Relaxed structures from a DFT study of interstitial Al at the 90° Shockley partial in Si (Fd-3m)

They can include metastable forms and reference structures, such as a clean host or a free molecule. Learned potentials proposed many of the starting structures, and made any amorphous part.

The defect in the dipole's cell (AlSi576, net moment 1 μB), relaxed in r2SCAN:
577
Lattice="18.8602 -18.9094 0.0129 21.0645 18.9094 -0.0214 0 0 15.3992" pbc="T T T"
Si 19.644 -16.15 0.016
Si 21.832 -15.348 0.019
Si 15.073 -12.998 0.012
Si 21.74 -12.991 0.014
Si 17.293 -12.206 0.015
Si 23.924 -12.16 0.013
Si 10.56 -9.847 0.014
Si 17.256 -9.843 0.013
Si 23.897 -9.819 0.01
Si 19.48 -9.062 0.013
Si 19.501 -6.706 0.014
Si 26.123 -6.696 0.003
Si 8.262 -5.881 0.009
Si 15.069 -5.894 0.007
Si 21.724 -5.922 0.013
Si 28.339 -5.933 0.024
Si 21.808 -3.572 0.016
Si 28.386 -3.587 0.034
Si 15.165 -3.53 0.007
Si 3.683 -2.757 0.018
Si 17.434 -2.758 0.009
Si 24.031 -2.796 0.012
Si 24.247 -0.456 -0.005
Si 17.73 -0.41 0.017
Si 1.088 0.397 0.027
Si 19.963 0.396 0.002
Si 20.26 2.743 0.011
Si 34.023 2.703 0.005
Si 7.342 2.792 0.002
Si 13.746 2.894 0.019
Si 22.506 3.543 0.012
Si 29.313 3.495 0.045
Si 36.232 3.548 -0.001
Si 15.956 3.603 0.01
Si 16.018 5.938 0.011
Si 22.622 5.901 0.007
Si 29.382 5.901 0.019
Si 18.23 6.707 0.005
Si 24.865 6.681 0.007
Si 31.631 6.669 -0.005
Si 24.897 9.047 0.003
Si 11.644 9.065 -0.008
Si 18.252 9.053 0.005
Si 13.85 9.825 0.025
Si 20.459 9.846 -0.001
Si 27.131 9.832 0.013
Si 20.426 12.202 -0.005
Si 27.106 12.207 0
Si 16.026 12.931 -0.012
Si 22.634 12.993 -0.006
Si 22.54 15.352 -0.009
Si 18.113 16.131 -0.013
Si 30.603 -2.855 0.141
Si 3.353 -0.398 0.079
Si 7.632 0.429 0.071
Si 13.829 12.159 0.055
Si 13.348 0.612 0.265
Si 31.193 -0.622 0.645
Si 11.135 0.618 1.257
Si 33.39 -0.609 1.676
Si 11.72 -3.423 1.807
Si 10.58 2.87 1.762
Si 16.328 -16.147 1.939
Si 18.528 -15.346 1.942
Si 18.424 -12.991 1.938
Si 25.026 -12.957 1.924
Si 13.903 -12.251 1.936
Si 20.63 -12.201 1.937
Si 13.894 -9.86 1.929
Si 20.593 -9.847 1.935
Si 27.186 -9.816 1.909
Si 16.131 -9.064 1.94
Si 29.405 -9.093 1.928
Si 9.434 -9.036 1.942
Si 22.8 -9.049 1.937
Si 29.399 -6.772 1.935
Si 16.16 -6.689 1.943
Si 22.82 -6.701 1.936
Si 9.437 -6.634 1.93
Si 18.403 -5.914 1.941
Si 25.035 -5.922 1.929
Si 11.687 -5.822 1.87
Si 18.501 -3.552 1.947
Si 25.111 -3.575 1.931
Si 4.837 -3.534 1.948
Si 33.759 -2.904 1.927
Si 20.745 -2.761 1.942
Si 27.327 -2.807 1.95
Si 14.054 -2.702 1.911
Si 27.547 -0.451 1.867
Si 20.984 -0.409 1.944
Si 23.225 0.399 1.921
Si 37.721 0.403 1.912
Si 23.603 2.736 1.93
Si 4.079 2.761 1.934
Si 16.968 2.753 1.94
Si 32.744 3.396 1.917
Si 19.195 3.543 1.938
Si 25.892 3.494 1.933
Si 6.229 3.61 1.906
Si 12.714 3.731 1.924
Si 32.729 5.811 1.916
Si 19.301 5.898 1.932
Si 25.994 5.872 1.919
Si 12.737 6.038 1.933
Si 14.953 6.738 1.936
Si 21.525 6.695 1.931
Si 8.344 6.77 1.864
Si 28.268 9.039 1.939
Si 14.956 9.066 1.945
Si 21.559 9.055 1.927
Si 17.157 9.842 1.93
Si 23.784 9.845 1.926
Si 17.122 12.185 1.927
Si 23.759 12.21 1.923
Si 19.313 12.985 1.921
Si 25.982 13.009 1.926
Si 19.217 15.336 1.913
Si 21.402 16.141 1.914
Si 21.09 18.501 1.924
Si 31.593 -6.006 2.016
Si 7.06 -2.705 1.956
Si 14.527 -0.374 2.012
Si 4.483 0.414 2
Si 16.743 0.399 1.967
Si 30.392 2.654 2.011
Si 28.25 6.646 1.963
Si 31.577 -3.678 2.082
Si 6.796 -0.338 2.107
Si 29.794 0.329 2.287
Si 11.235 -0.341 3.465
Si 34.278 0.345 3.684
Si 9.47 3.686 3.697
Si 26.087 -9.069 3.842
Si 12.777 -9.03 3.846
Si 12.791 -6.632 3.825
Si 10.66 -2.647 3.755
Si 24.278 -0.413 3.83
Si 36.584 -0.417 3.784
Si 1.109 0.404 3.845
Si 26.492 0.384 3.778
Si 33.989 2.708 3.823
Si 13.687 2.783 3.831
Si 36.214 3.534 3.831
Si 9.451 6.011 3.766
Si 31.612 6.637 3.85
Si 24.878 6.682 3.844
Si 24.914 9.058 3.844
Si 20.417 12.191 3.847
Si 27.149 12.255 3.847
Si 22.624 12.983 3.845
Si 22.523 15.34 3.839
Si 18.114 16.143 3.836
Si 19.65 -16.147 3.867
Si 21.836 -15.342 3.87
Si 15.067 -13.01 3.857
Si 21.736 -12.992 3.863
Si 17.29 -12.215 3.861
Si 23.927 -12.194 3.859
Si 10.55 -9.868 3.861
Si 17.26 -9.851 3.86
Si 23.888 -9.852 3.858
Si 19.485 -9.064 3.86
Si 19.513 -6.705 3.86
Si 26.086 -6.742 3.854
Si 28.301 -6.036 3.854
Si 15.05 -5.872 3.866
Si 21.736 -5.91 3.86
Si 8.324 -5.802 3.864
Si 28.318 -3.727 3.863
Si 21.834 -3.557 3.858
Si 34.824 -3.617 3.88
Si 15.121 -3.496 3.874
Si 8.313 -3.387 3.854
Si 3.659 -2.767 3.863
Si 24.059 -2.765 3.854
Si 17.41 -2.747 3.874
Si 3.34 -0.406 3.869
Si 17.702 -0.397 3.936
Si 13.431 0.426 3.905
Si 19.96 0.396 3.899
Si 20.266 2.744 3.864
Si 26.985 2.704 3.877
Si 7.297 2.895 3.857
Si 22.515 3.541 3.855
Si 15.905 3.552 3.861
Si 29.363 5.821 3.905
Si 15.996 5.904 3.861
Si 22.631 5.903 3.851
Si 18.212 6.684 3.855
Si 11.644 6.775 3.854
Si 18.241 9.034 3.851
Si 11.638 9.096 3.86
Si 13.857 9.818 3.876
Si 20.449 9.835 3.852
Si 27.151 9.864 3.855
Si 13.841 12.142 3.905
Si 16.023 12.951 3.861
Si 30.455 -2.868 4.013
Si 29.32 3.421 3.969
Si 7.707 0.605 4.123
Si 29.888 -0.625 4.537
Si 9.909 0.61 5.126
Si 27.678 -0.612 5.523
Si 10.447 2.854 5.63
Si 11.709 -3.435 5.74
Si 33.422 -0.433 5.703
Si 37.709 0.396 5.704
Si 8.358 6.751 5.716
Si 21.112 18.509 5.742
Si 16.303 -16.155 5.783
Si 18.511 -15.357 5.79
Si 18.415 -12.998 5.789
Si 25.025 -12.943 5.798
Si 13.941 -12.207 5.781
Si 20.624 -12.208 5.789
Si 20.586 -9.853 5.788
Si 13.914 -9.831 5.769
Si 27.193 -9.826 5.762
Si 22.793 -9.06 5.782
Si 29.398 -9.06 5.795
Si 9.432 -9.047 5.787
Si 16.149 -9.05 5.782
Si 16.176 -6.684 5.78
Si 22.811 -6.714 5.785
Si 29.392 -6.737 5.802
Si 9.435 -6.646 5.785
Si 31.598 -5.999 5.837
Si 18.42 -5.909 5.784
Si 25.021 -5.942 5.779
Si 11.68 -5.832 5.763
Si 4.822 -3.551 5.78
Si 18.525 -3.552 5.784
Si 25.078 -3.607 5.783
Si 27.288 -2.894 5.771
Si 20.773 -2.756 5.786
Si 33.704 -2.797 5.777
Si 7.03 -2.708 5.77
Si 14.014 -2.697 5.822
Si 21.059 -0.408 5.797
Si 4.323 0.409 5.82
Si 23.299 0.4 5.783
Si 16.954 2.747 5.79
Si 23.602 2.748 5.784
Si 4.083 2.773 5.782
Si 19.189 3.537 5.785
Si 25.873 3.528 5.784
Si 32.858 3.51 5.78
Si 6.239 3.631 5.801
Si 12.66 3.586 5.757
Si 12.704 5.932 5.765
Si 19.299 5.895 5.78
Si 25.978 5.893 5.778
Si 32.785 5.883 5.771
Si 14.918 6.695 5.785
Si 21.527 6.687 5.777
Si 28.233 6.662 5.803
Si 14.938 9.034 5.797
Si 21.559 9.047 5.774
Si 28.263 9.049 5.783
Si 17.147 9.812 5.776
Si 23.785 9.832 5.771
Si 17.124 12.154 5.771
Si 23.755 12.197 5.767
Si 19.309 12.984 5.77
Si 25.974 12.994 5.77
Si 19.221 15.342 5.763
Si 21.408 16.145 5.765
Si 31.574 -3.676 5.885
Si 6.531 -0.373 5.882
Si 16.578 0.406 5.858
Si 30.636 2.678 5.879
Si 14.259 -0.335 5.954
Si 31.238 0.371 6.151
Si 9.815 -0.372 7.31
Si 10.409 -2.68 7.597
Si 26.766 0.337 7.552
Si 34.521 0.37 7.593
Si 9.466 3.679 7.589
Si 9.442 6.002 7.644
Si 19.645 -16.149 7.715
Si 21.833 -15.347 7.718
Si 15.073 -12.996 7.712
Si 21.741 -12.99 7.714
Si 17.294 -12.202 7.715
Si 23.925 -12.159 7.714
Si 10.551 -9.863 7.715
Si 17.261 -9.838 7.713
Si 23.898 -9.818 7.711
Si 12.786 -9.052 7.697
Si 19.486 -9.053 7.713
Si 26.105 -9.034 7.688
Si 12.814 -6.667 7.675
Si 19.515 -6.694 7.714
Si 26.123 -6.694 7.704
Si 8.261 -5.883 7.708
Si 15.068 -5.897 7.707
Si 21.742 -5.903 7.712
Si 28.335 -5.925 7.724
Si 28.379 -3.579 7.733
Si 34.811 -3.636 7.677
Si 8.186 -3.509 7.698
Si 15.166 -3.532 7.707
Si 21.846 -3.545 7.715
Si 3.684 -2.756 7.718
Si 17.439 -2.758 7.709
Si 24.08 -2.753 7.708
Si 17.741 -0.409 7.719
Si 24.447 -0.412 7.653
Si 36.731 -0.412 7.657
Si 1.092 0.398 7.726
Si 19.982 0.394 7.705
Si 20.265 2.743 7.71
Si 27.026 2.695 7.669
Si 34.018 2.705 7.706
Si 7.342 2.792 7.702
Si 13.744 2.895 7.719
Si 29.332 3.436 7.739
Si 22.514 3.54 7.71
Si 36.228 3.549 7.7
Si 15.953 3.605 7.711
Si 29.366 5.832 7.716
Si 16.018 5.94 7.71
Si 22.624 5.899 7.706
Si 31.612 6.646 7.695
Si 11.646 6.745 7.685
Si 18.23 6.707 7.705
Si 24.867 6.678 7.706
Si 24.897 9.044 7.702
Si 11.641 9.069 7.693
Si 18.252 9.052 7.704
Si 13.85 9.824 7.721
Si 20.459 9.846 7.699
Si 27.133 9.826 7.711
Si 13.827 12.156 7.749
Si 20.426 12.202 7.694
Si 27.106 12.203 7.699
Si 16.022 12.938 7.685
Si 22.635 12.992 7.693
Si 22.542 15.351 7.69
Si 18.107 16.132 7.684
Si 30.596 -2.854 7.846
Si 3.356 -0.397 7.779
Si 7.631 0.429 7.771
Si 13.343 0.613 7.966
Si 31.144 -0.61 8.329
Si 11.132 0.619 8.957
Si 33.343 -0.61 9.349
Si 11.719 -3.425 9.506
Si 10.578 2.87 9.462
Si 16.33 -16.146 9.635
Si 18.53 -15.344 9.641
Si 18.426 -12.988 9.637
Si 25.026 -12.957 9.624
Si 13.9 -12.254 9.635
Si 20.633 -12.197 9.637
Si 13.894 -9.862 9.629
Si 20.597 -9.841 9.634
Si 27.185 -9.815 9.61
Si 16.133 -9.063 9.639
Si 29.401 -9.087 9.63
Si 9.433 -9.04 9.641
Si 22.805 -9.04 9.637
Si 29.394 -6.765 9.638
Si 16.165 -6.687 9.642
Si 22.831 -6.69 9.636
Si 9.436 -6.636 9.629
Si 18.411 -5.909 9.64
Si 25.046 -5.904 9.63
Si 11.686 -5.824 9.569
Si 25.136 -3.552 9.635
Si 4.836 -3.534 9.646
Si 18.515 -3.546 9.645
Si 33.752 -2.9 9.62
Si 20.766 -2.753 9.638
Si 14.054 -2.702 9.609
Si 21.05 -0.403 9.625
Si 27.616 -0.419 9.601
Si 23.326 0.389 9.585
Si 37.723 0.404 9.603
Si 23.625 2.738 9.625
Si 4.079 2.761 9.633
Si 16.969 2.754 9.639
Si 32.736 3.388 9.623
Si 19.196 3.543 9.636
Si 25.914 3.496 9.616
Si 6.229 3.61 9.606
Si 12.713 3.731 9.624
Si 32.725 5.803 9.616
Si 19.302 5.897 9.631
Si 25.993 5.87 9.621
Si 12.736 6.039 9.632
Si 14.952 6.739 9.635
Si 21.527 6.693 9.63
Si 8.343 6.772 9.564
Si 28.27 9.029 9.636
Si 14.955 9.066 9.644
Si 21.56 9.054 9.626
Si 17.156 9.843 9.627
Si 23.785 9.843 9.625
Si 17.122 12.184 9.621
Si 23.759 12.208 9.622
Si 19.313 12.986 9.619
Si 25.981 13.009 9.623
Si 19.217 15.336 9.608
Si 21.402 16.141 9.611
Si 21.091 18.501 9.62
Si 31.593 -6.019 9.712
Si 27.354 -2.776 9.663
Si 7.059 -2.705 9.656
Si 14.526 -0.374 9.709
Si 4.484 0.415 9.7
Si 16.742 0.4 9.662
Si 30.388 2.651 9.724
Si 28.254 6.63 9.657
Si 31.582 -3.698 9.769
Si 6.796 -0.338 9.807
Si 29.827 0.345 9.984
Si 11.234 -0.341 11.163
Si 34.277 0.338 11.352
Si 9.469 3.686 11.397
Si 26.089 -9.062 11.543
Si 12.777 -9.03 11.545
Si 12.791 -6.631 11.524
Si 10.659 -2.647 11.454
Si 24.309 -0.408 11.549
Si 36.585 -0.417 11.472
Si 1.108 0.404 11.542
Si 26.529 0.386 11.507
Si 33.993 2.701 11.517
Si 13.687 2.783 11.529
Si 22.523 3.537 11.549
Si 36.217 3.531 11.531
Si 9.451 6.011 11.466
Si 31.613 6.639 11.549
Si 24.88 6.682 11.546
Si 18.241 9.034 11.549
Si 24.914 9.058 11.546
Si 20.417 12.191 11.545
Si 27.148 12.255 11.543
Si 22.623 12.983 11.544
Si 22.522 15.34 11.537
Si 18.117 16.144 11.531
Si 19.651 -16.146 11.566
Si 21.836 -15.341 11.569
Si 15.067 -13.012 11.555
Si 21.737 -12.991 11.562
Si 17.291 -12.215 11.56
Si 23.928 -12.191 11.559
Si 10.551 -9.867 11.561
Si 17.262 -9.85 11.559
Si 23.89 -9.847 11.558
Si 19.487 -9.062 11.559
Si 19.517 -6.703 11.56
Si 26.09 -6.732 11.556
Si 28.302 -6.02 11.561
Si 15.051 -5.871 11.564
Si 21.741 -5.905 11.56
Si 8.324 -5.802 11.562
Si 28.33 -3.706 11.575
Si 21.844 -3.552 11.56
Si 34.83 -3.623 11.564
Si 15.122 -3.495 11.571
Si 8.312 -3.387 11.553
Si 3.658 -2.767 11.562
Si 24.071 -2.757 11.558
Si 17.413 -2.746 11.568
Si 3.339 -0.406 11.568
Si 17.712 -0.397 11.622
Si 13.43 0.426 11.602
Si 19.977 0.394 11.571
Si 20.272 2.744 11.558
Si 26.987 2.711 11.578
Si 7.297 2.894 11.557
Si 15.905 3.553 11.559
Si 29.364 5.827 11.614
Si 15.996 5.905 11.56
Si 22.634 5.9 11.551
Si 18.213 6.684 11.554
Si 11.644 6.776 11.553
Si 11.638 9.096 11.559
Si 13.858 9.816 11.577
Si 20.449 9.835 11.551
Si 27.151 9.864 11.55
Si 13.843 12.138 11.604
Si 16.025 12.946 11.555
Si 30.483 -2.879 11.702
Si 29.318 3.429 11.671
Si 7.707 0.604 11.823
Si 29.957 -0.626 12.172
Si 9.909 0.609 12.825
Si 27.718 -0.563 13.285
Si 10.447 2.854 13.329
Si 11.71 -3.433 13.439
Si 33.488 -0.465 13.389
Si 37.705 0.394 13.399
Si 8.358 6.751 13.415
Si 21.11 18.508 13.439
Si 16.305 -16.157 13.481
Si 18.513 -15.357 13.489
Si 18.415 -12.998 13.488
Si 25.024 -12.943 13.497
Si 13.944 -12.209 13.48
Si 20.624 -12.207 13.488
Si 20.587 -9.851 13.487
Si 13.913 -9.832 13.469
Si 27.194 -9.825 13.461
Si 16.147 -9.052 13.481
Si 22.796 -9.056 13.482
Si 29.399 -9.062 13.494
Si 9.432 -9.042 13.487
Si 16.174 -6.685 13.478
Si 22.814 -6.708 13.487
Si 29.396 -6.739 13.501
Si 9.436 -6.643 13.484
Si 31.603 -6.004 13.539
Si 18.416 -5.912 13.482
Si 25.026 -5.928 13.482
Si 11.682 -5.829 13.462
Si 4.821 -3.551 13.478
Si 18.518 -3.555 13.481
Si 25.091 -3.587 13.49
Si 27.306 -2.86 13.491
Si 20.763 -2.76 13.482
Si 33.725 -2.823 13.473
Si 7.03 -2.708 13.47
Si 14.015 -2.695 13.52
Si 21.032 -0.411 13.489
Si 4.322 0.408 13.52
Si 16.583 0.406 13.548
Si 23.255 0.402 13.468
Si 16.956 2.747 13.487
Si 23.592 2.744 13.488
Si 4.082 2.773 13.482
Si 19.191 3.536 13.48
Si 25.861 3.531 13.475
Si 32.87 3.507 13.477
Si 6.238 3.631 13.501
Si 12.661 3.585 13.456
Si 12.705 5.93 13.463
Si 19.3 5.895 13.479
Si 25.981 5.897 13.483
Si 32.786 5.885 13.469
Si 14.919 6.695 13.485
Si 21.527 6.686 13.476
Si 28.232 6.681 13.501
Si 14.939 9.035 13.498
Si 21.559 9.046 13.473
Si 28.26 9.061 13.482
Si 17.148 9.812 13.475
Si 23.784 9.833 13.471
Si 17.125 12.153 13.469
Si 23.754 12.198 13.466
Si 19.309 12.984 13.468
Si 25.974 12.994 13.468
Si 19.221 15.342 13.461
Si 21.408 16.145 13.463
Si 31.588 -3.68 13.582
Si 6.53 -0.373 13.582
Si 14.263 -0.334 13.648
Si 30.63 2.686 13.584
Si 31.311 0.356 13.811
Si 9.816 -0.371 15.01
Al 29.038 0.802 15.149
Si 10.41 -2.679 15.297
Si 26.5 0.311 15.27
Si 34.534 0.37 15.296
Si 9.467 3.678 15.288
Si 9.443 6.001 15.342
Si 12.792 -9.042 15.396
Si 26.105 -9.036 15.386
Si 12.817 -6.66 15.374
Si 34.82 -3.645 15.384
Si 8.188 -3.508 15.398
Si 36.741 -0.413 15.361
Si 26.988 2.702 15.376
Si 11.648 6.742 15.384
